Relaxed surfaces of Pr3Pd4Ge4 (Immm)

Miller indices refer to the conventional cell with roughly a = 4.4 Å, b = 7.0 Å, c = 14.3 Å. A slab's termination, or an adsorbate's site, needn't be the most stable one. Unless it was free, the lattice is the bulk crystal's, which may come from another functional.

A (121) slab (16 Ge, 16 Pd and 12 Pr atoms), relaxed in r2SCAN:
44
Lattice="8.3151 0 0 -3.0313 9.8595 0 0 0 25.1446" pbc="T T F"
Pd 2.06 8.881 8.102
Ge 5.692 1.371 8.238
Ge 1.686 2.802 8.219
Pr 0.885 5.712 8.163
Pd -0.712 3.067 8.649
Ge 3.766 7.118 8.579
Pr 0.178 0.08 8.65
Pr 4.339 4.111 8.729
Pd -1.966 6.656 8.904
Ge -0.238 8.44 9.075
Pd 3.367 1.154 9.184
Pd 5.947 2.123 10.626
Ge 6.771 4.62 10.571
Ge 2.685 5.877 10.727
Pr 2.152 8.933 10.947
Pd 0.131 6.561 11.01
Pr 1.165 3.246 11.318
Pd -0.865 9.615 11.365
Pr 5.363 7.208 11.537
Ge 7.884 0.511 11.572
Ge 3.773 1.714 11.854
Pd 4.475 4.295 11.925
Pd -1.114 5.241 13.22
Ge -0.413 7.822 13.291
Pr 6.313 2.327 13.607
Ge 3.792 9.025 13.572
Pr 2.195 6.289 13.827
Pd 1.194 9.78 13.779
Pd 3.23 2.975 14.134
Pr 1.209 0.602 14.197
Ge 0.675 3.659 14.418
Pd 5.729 7.413 14.518
Ge 4.904 4.915 14.573
Pd -0.006 8.382 15.961
Ge 3.598 1.095 16.07
Pd 5.327 2.879 16.24
Pr -0.979 5.424 16.415
Pd 4.073 6.469 16.496
Pr 3.183 9.455 16.494
Ge -0.405 2.417 16.566
Ge 1.675 6.734 16.926
Ge -2.331 8.164 16.906
Pd 1.301 0.655 17.043
Pr 2.475 3.824 16.982

A (001) slab (8 Ge, 8 Pd and 6 Pr atoms), relaxed in r2SCAN with the first 8 atoms held:
22
Lattice="4.3161 0 0 0 7.1144 0 0 0 28.1133" pbc="T T F"
Ge 0 0 11.872
Pd 2.158 1.427 12.408
Pd 2.158 5.687 12.408
Pr 0 3.557 13.134
Pr 0 0 14.979
Ge 2.158 2.226 14.979
Ge 2.158 4.889 14.979
Pr 0 3.557 16.825
Ge 0 1.305 7.839
Ge 0 5.809 7.839
Pr 2.158 3.557 7.902
Pr 2.158 0 9.539
Pd 0 2.137 10.365
Pd 0 4.978 10.365
Ge 2.158 3.557 10.932
Pd 2.158 1.424 17.516
Pd 2.158 5.69 17.516
Ge 0 0 18.077
Ge 2.158 3.557 19.272
Pd 0 2.13 19.443
Pd 0 4.984 19.443
Pr 2.158 0 20.238

A (114) slab (16 Ge, 16 Pd and 12 Pr atoms), relaxed in r2SCAN:
44
Lattice="8.3212 0 0 0.3167 10.3101 0 0 0 25.4282" pbc="T T F"
Ge 0.941 7.953 8.381
Ge 8.341 2.002 8.546
Pr 2.798 0.139 8.727
Pr 1.233 4.9 8.673
Pd 4.269 5.264 8.677
Pr 6.302 7.545 8.868
Pd 5.832 1.079 9
Pd 6.566 3.769 8.974
Ge 4.177 2.848 9.221
Ge 3.207 7.424 9.165
Pd 8.474 10.041 9.503
Pd 1.967 2.607 10.505
Ge 7.207 5.394 10.772
Ge 6.305 9.763 10.922
Pd 3.841 8.825 11.275
Pd 4.242 1.356 11.486
Pr 7.277 2.251 11.496
Pr 0.91 7.768 11.525
Ge 1.75 0.293 11.57
Pr 4.087 5.043 11.555
Ge 1.064 4.622 11.827
Pd 6.1 7.367 12.004
Pd 8.303 0.046 13.424
Ge 5.019 2.791 13.601
Pr 1.995 2.37 13.874
Pr 7.127 5.162 13.932
Pd 1.84 6.057 13.942
Ge 4.332 7.12 13.858
Pr 5.489 9.955 13.903
Pd 2.559 8.898 14.153
Ge 8.416 7.96 14.506
Ge 7.197 2.019 14.656
Pd 4.116 4.806 14.924
Pd 6.246 7.681 15.925
Ge 1.905 4.565 16.208
Ge 3.192 10.299 16.264
Pd 0.25 6.334 16.428
Pd 7.838 3.643 16.454
Pr 8.419 10.178 16.56
Pr 3.284 7.274 16.701
Pd 1.814 2.149 16.751
Pr 4.849 2.513 16.755
Ge 6.063 5.41 16.882
Ge 5.458 9.77 17.048

A (015) slab (16 Ge, 16 Pd and 12 Pr atoms), relaxed in r2SCAN:
44
Lattice="4.3161 0 0 2.158 19.1877 0 0 0 25.2382" pbc="T T F"
Ge 2.158 17.712 7.93
Pd 2.158 10.86 8.034
Pr 2.157 4.926 8.328
Ge 2.158 8.428 8.629
Pr 2.158 0.502 8.708
Ge 4.316 12.131 8.651
Pr 4.316 15.69 8.67
Pd 4.316 6.965 8.995
Pd 2.158 13.443 9.048
Ge 4.317 2.735 9.242
Pd 4.316 9.614 9.389
Ge 4.316 5.005 10.517
Pd 2.157 17.464 10.465
Pr 2.158 11.222 10.932
Ge 2.158 15.064 10.963
Pd 4.317 13.499 11.091
Pd 4.315 0.932 11.44
Pr 2.159 7.099 11.487
Ge 4.316 18.597 11.511
Pr 2.158 3.067 11.608
Ge 4.316 9.253 12.087
Pd 4.316 16.123 12.102
Pd 4.316 4.853 13.136
Ge 4.316 11.723 13.151
Pr 2.158 17.909 13.631
Ge 4.316 2.379 13.728
Pd 2.159 0.856 13.798
Pr 2.157 13.877 13.752
Pd 4.315 7.477 14.147
Ge 2.158 5.912 14.276
Pr 2.158 9.754 14.306
Ge 4.316 15.971 14.722
Pd 2.159 3.512 14.773
Pd 4.316 11.362 15.849
Ge 4.315 18.241 15.997
Pd 2.158 7.533 16.19
Pd 4.316 14.011 16.243
Pr 4.317 1.286 16.53
Pr 4.316 5.286 16.568
Ge 4.316 8.845 16.587
Ge 2.158 12.548 16.609
Pr 2.159 16.05 16.911
Pd 2.158 10.116 17.204
Ge 2.158 3.264 17.308

A (121) slab (12 Ge, 12 Pd and 9 Pr atoms), relaxed in RPBE:
33
Lattice="8.4258 0 0 -3.0568 9.9895 0 0 0 22.5501" pbc="T T F"
Pd 2.049 8.976 8.145
Ge 1.678 2.841 8.153
Pr 0.871 5.79 8.186
Ge 5.702 1.365 8.28
Ge 3.77 7.186 8.512
Pd -0.789 3.062 8.551
Pr 4.368 4.153 8.684
Pr 0.142 0.107 8.781
Pd -2.055 6.774 8.811
Pd 3.347 1.156 9.189
Ge -0.265 8.522 9.192
Ge 6.89 4.676 10.506
Pd 6.093 2.112 10.728
Ge 2.746 5.951 10.733
Pr 2.178 9.09 11.035
Pd 0.177 6.55 11.126
Pr 1.132 3.21 11.275
Pd -0.971 9.859 11.424
Pr 5.454 7.319 11.515
Ge 7.943 0.468 11.817
Pd 4.596 4.308 11.822
Ge 3.799 1.743 12.044
Pd -1.084 5.264 13.362
Ge -0.528 7.888 13.358
Pd 1.262 9.635 13.739
Pr 2.122 6.312 13.769
Pr 6.321 2.266 13.866
Pd 3.052 3.357 14
Ge 3.862 9.223 14.038
Ge 4.987 5.055 14.27
Pr 1.393 0.629 14.364
Ge 0.586 3.578 14.397
Pd 5.583 7.433 14.405

A (121) slab with H added as an adsorbate (12 Ge, 1 H, 12 Pd and 9 Pr atoms), relaxed in RPBE with the first 17 atoms held:
34
Lattice="8.4258 0 0 -3.0568 9.9895 0 0 0 22.5501" pbc="T T F"
Ge 1.678 2.841 6.903
Pr 0.871 5.79 6.936
Pd 2.049 8.976 6.895
Ge 5.702 1.365 7.03
Pd -0.789 3.062 7.301
Ge 3.77 7.186 7.262
Pr 4.368 4.153 7.434
Pr 0.142 0.107 7.531
Pd -2.055 6.774 7.561
Pd 3.347 1.156 7.939
Ge -0.265 8.522 7.942
Ge 6.89 4.676 9.256
Pd 6.093 2.112 9.478
Ge 2.746 5.951 9.483
Pr 2.178 9.09 9.785
Pd 0.177 6.55 9.876
Pr 1.132 3.21 10.025
Pd -0.981 9.871 10.157
Pr 5.458 7.32 10.261
Ge 7.941 0.469 10.559
Pd 4.618 4.32 10.571
Ge 3.792 1.739 10.773
Pd -1.094 5.265 12.119
Ge -0.531 7.893 12.093
Pr 2.166 6.392 12.533
Pd 1.277 9.607 12.503
Pr 6.317 2.27 12.599
Pd 3.072 3.357 12.727
Ge 3.878 9.244 12.8
Ge 4.968 5.07 13.031
Pr 1.399 0.639 13.067
Ge 0.631 3.685 13.121
Pd 5.585 7.44 13.153
H -0.089 2.449 14.054

A (121) slab with H added as an adsorbate (12 Ge, 1 H, 12 Pd and 9 Pr atoms), relaxed in RPBE with the first 17 atoms held:
34
Lattice="8.4258 0 0 -3.0568 9.9895 0 0 0 22.5501" pbc="T T F"
Ge 1.678 2.841 6.903
Pr 0.871 5.79 6.936
Pd 2.049 8.976 6.895
Ge 5.702 1.365 7.03
Pd -0.789 3.062 7.301
Ge 3.77 7.186 7.262
Pr 4.368 4.153 7.434
Pr 0.142 0.107 7.531
Pd -2.055 6.774 7.561
Pd 3.347 1.156 7.939
Ge -0.265 8.522 7.942
Ge 6.89 4.676 9.256
Pd 6.093 2.112 9.478
Ge 2.746 5.951 9.483
Pr 2.178 9.09 9.785
Pd 0.177 6.55 9.876
Pr 1.132 3.21 10.025
Pd -0.955 9.856 10.18
Pr 5.474 7.321 10.27
Ge 7.945 0.461 10.554
Ge 3.791 1.789 10.646
Pd 4.563 4.313 10.573
Pd -1.07 5.271 12.134
Ge -0.466 7.949 12.096
Pr 2.138 6.324 12.528
Pr 6.347 2.286 12.612
Pd 1.216 9.856 12.599
Ge 3.803 9.175 12.69
Pd 3.234 3.129 12.866
Ge 4.967 5.064 12.998
Ge 0.701 3.615 13.089
Pd 5.615 7.453 13.148
Pr 1.343 0.617 13.15
H 3.865 1.477 13.555

A (121) slab with H added as an adsorbate (12 Ge, 1 H, 12 Pd and 9 Pr atoms), relaxed in RPBE with the first 17 atoms held:
34
Lattice="8.4258 0 0 -3.0568 9.9895 0 0 0 22.5501" pbc="T T F"
Ge 1.678 2.841 6.903
Pr 0.871 5.79 6.936
Pd 2.049 8.976 6.895
Ge 5.702 1.365 7.03
Pd -0.789 3.062 7.301
Ge 3.77 7.186 7.262
Pr 4.368 4.153 7.434
Pr 0.142 0.107 7.531
Pd -2.055 6.774 7.561
Pd 3.347 1.156 7.939
Ge -0.265 8.522 7.942
Ge 6.89 4.676 9.256
Pd 6.093 2.112 9.478
Ge 2.746 5.951 9.483
Pr 2.178 9.09 9.785
Pd 0.177 6.55 9.876
Pr 1.132 3.21 10.025
Pd -0.972 9.848 10.161
Pr 5.473 7.303 10.259
Ge 7.953 0.461 10.574
Pd 4.58 4.31 10.567
Ge 3.784 1.74 10.784
Pd -1.092 5.276 12.132
Ge -0.512 7.893 12.103
Pr 2.088 6.248 12.522
Pd 1.307 9.606 12.496
Pr 6.32 2.285 12.583
Pd 3.06 3.341 12.76
Ge 3.839 9.149 12.785
Ge 4.97 5.051 13.024
Pr 1.424 0.642 13.086
Ge 0.58 3.569 13.148
Pd 5.6 7.431 13.132
H 7.461 0.479 13.766

A (121) slab with H added as an adsorbate (12 Ge, 1 H, 12 Pd and 9 Pr atoms), relaxed in RPBE with the first 17 atoms held:
34
Lattice="8.4258 0 0 -3.0568 9.9895 0 0 0 22.5501" pbc="T T F"
Ge 1.678 2.841 6.903
Pr 0.871 5.79 6.936
Pd 2.049 8.976 6.895
Ge 5.702 1.365 7.03
Pd -0.789 3.062 7.301
Ge 3.77 7.186 7.262
Pr 4.368 4.153 7.434
Pr 0.142 0.107 7.531
Pd -2.055 6.774 7.561
Pd 3.347 1.156 7.939
Ge -0.265 8.522 7.942
Ge 6.89 4.676 9.256
Pd 6.093 2.112 9.478
Ge 2.746 5.951 9.483
Pr 2.178 9.09 9.785
Pd 0.177 6.55 9.876
Pr 1.132 3.21 10.025
Pd -0.969 9.852 10.183
Pr 5.414 7.311 10.255
Ge 7.94 0.476 10.557
Pd 4.606 4.312 10.575
Ge 3.793 1.739 10.788
Ge -0.615 7.88 12.038
Pd -1.123 5.259 12.091
Pr 2.114 6.313 12.529
Pr 6.305 2.279 12.607
Pd 1.237 9.616 12.559
Pd 3.045 3.352 12.747
Ge 3.868 9.254 12.772
Ge 4.954 5.062 13.032
Pr 1.358 0.668 13.117
Ge 0.567 3.593 13.135
Pd 5.551 7.441 13.153
H 0.677 8.255 13.458

A (121) slab with OH added as an adsorbate (12 Ge, 1 H, 1 O, 12 Pd and 9 Pr atoms), relaxed in RPBE with the first 17 atoms held:
35
Lattice="8.4258 0 0 -3.0568 9.9895 0 0 0 22.5501" pbc="T T F"
Ge 1.678 2.841 6.903
Pr 0.871 5.79 6.936
Pd 2.049 8.976 6.895
Ge 5.702 1.365 7.03
Pd -0.789 3.062 7.301
Ge 3.77 7.186 7.262
Pr 4.368 4.153 7.434
Pr 0.142 0.107 7.531
Pd -2.055 6.774 7.561
Pd 3.347 1.156 7.939
Ge -0.265 8.522 7.942
Ge 6.89 4.676 9.256
Pd 6.093 2.112 9.478
Ge 2.746 5.951 9.483
Pr 2.178 9.09 9.785
Pd 0.177 6.55 9.876
Pr 1.132 3.21 10.025
Pd -1.001 9.848 10.126
Pr 5.474 7.322 10.258
Ge 3.775 1.811 10.515
Ge 7.948 0.474 10.608
Pd 4.551 4.308 10.558
Pd -1.127 5.125 11.993
Ge -0.473 7.889 12.009
Pr 2.102 6.257 12.512
Pd 2.904 3.504 12.739
Pr 5.999 2.086 12.774
Ge 4.109 9.219 12.803
Pd 1.569 9.098 12.866
Ge 4.986 5.087 12.967
Pr 1.815 0.691 13.11
Ge 0.397 3.424 13.113
Pd 5.738 7.412 13.169
O 4.014 1.304 14.137
H 4.086 1.343 15.106

A (121) slab with OH added as an adsorbate (12 Ge, 1 H, 1 O, 12 Pd and 9 Pr atoms), relaxed in RPBE with the first 17 atoms held:
35
Lattice="8.4258 0 0 -3.0568 9.9895 0 0 0 22.5501" pbc="T T F"
Ge 1.678 2.841 6.903
Pr 0.871 5.79 6.936
Pd 2.049 8.976 6.895
Ge 5.702 1.365 7.03
Pd -0.789 3.062 7.301
Ge 3.77 7.186 7.262
Pr 4.368 4.153 7.434
Pr 0.142 0.107 7.531
Pd -2.055 6.774 7.561
Pd 3.347 1.156 7.939
Ge -0.265 8.522 7.942
Ge 6.89 4.676 9.256
Pd 6.093 2.112 9.478
Ge 2.746 5.951 9.483
Pr 2.178 9.09 9.785
Pd 0.177 6.55 9.876
Pr 1.132 3.21 10.025
Pd -0.959 9.877 10.199
Pr 5.457 7.316 10.257
Ge 7.954 0.511 10.582
Pd 4.601 4.306 10.575
Ge 3.853 1.744 10.851
Pd -1.096 5.27 12.1
Ge -0.512 7.926 12.115
Pr 2.179 6.372 12.518
Ge 3.79 9.058 12.546
Pd 1.237 9.711 12.503
Pd 3.149 3.278 12.79
Pr 6.414 2.187 12.905
Ge 0.72 3.743 12.965
Ge 5 5.024 13.035
Pd 5.612 7.425 13.145
Pr 1.235 0.647 13.263
O 7.862 1.416 14.726
H -0.32 2.103 15.369

A (121) slab with OH added as an adsorbate (12 Ge, 1 H, 1 O, 12 Pd and 9 Pr atoms), relaxed in RPBE with the first 17 atoms held:
35
Lattice="8.4258 0 0 -3.0568 9.9895 0 0 0 22.5501" pbc="T T F"
Ge 1.678 2.841 6.903
Pr 0.871 5.79 6.936
Pd 2.049 8.976 6.895
Ge 5.702 1.365 7.03
Pd -0.789 3.062 7.301
Ge 3.77 7.186 7.262
Pr 4.368 4.153 7.434
Pr 0.142 0.107 7.531
Pd -2.055 6.774 7.561
Pd 3.347 1.156 7.939
Ge -0.265 8.522 7.942
Ge 6.89 4.676 9.256
Pd 6.093 2.112 9.478
Ge 2.746 5.951 9.483
Pr 2.178 9.09 9.785
Pd 0.177 6.55 9.876
Pr 1.132 3.21 10.025
Pd -0.953 9.848 10.191
Pr 5.439 7.32 10.258
Ge 7.957 0.484 10.584
Pd 4.599 4.304 10.561
Ge 3.814 1.727 10.822
Pd -1.109 5.248 12.088
Ge -0.547 7.906 12.071
Pr 2.101 6.334 12.523
Pd 1.246 9.634 12.474
Pr 6.309 2.261 12.643
Pd 3.012 3.376 12.705
Ge 3.843 9.199 12.715
Ge 4.956 5.052 13.011
Ge 0.572 3.589 13.127
Pd 5.578 7.427 13.138
Pr 1.418 0.567 13.546
O 1.652 0.4 15.675
H 1.756 0.28 16.626
